Relaxed crystal structures

SrCoB (P4/nmm), relaxed in r2SCAN:
{"group": "P4/nmm", "origin": 2, "cell": {"a": 3.628, "c": 8.841}, "sites": [["Sr", "2c", 0.25, 0.25, 0.2854], ["Co", "2a", 0.75, 0.25, 0], ["B", "2c", 0.25, 0.25, 0.9115]]}

LaCoB (P4/nmm), relaxed in r2SCAN:
{"group": "P4/nmm", "origin": 2, "cell": {"a": 3.583, "c": 8.437}, "sites": [["La", "2c", 0.25, 0.25, 0.2858], ["Co", "2a", 0.75, 0.25, 0], ["B", "2c", 0.25, 0.25, 0.8939]]}
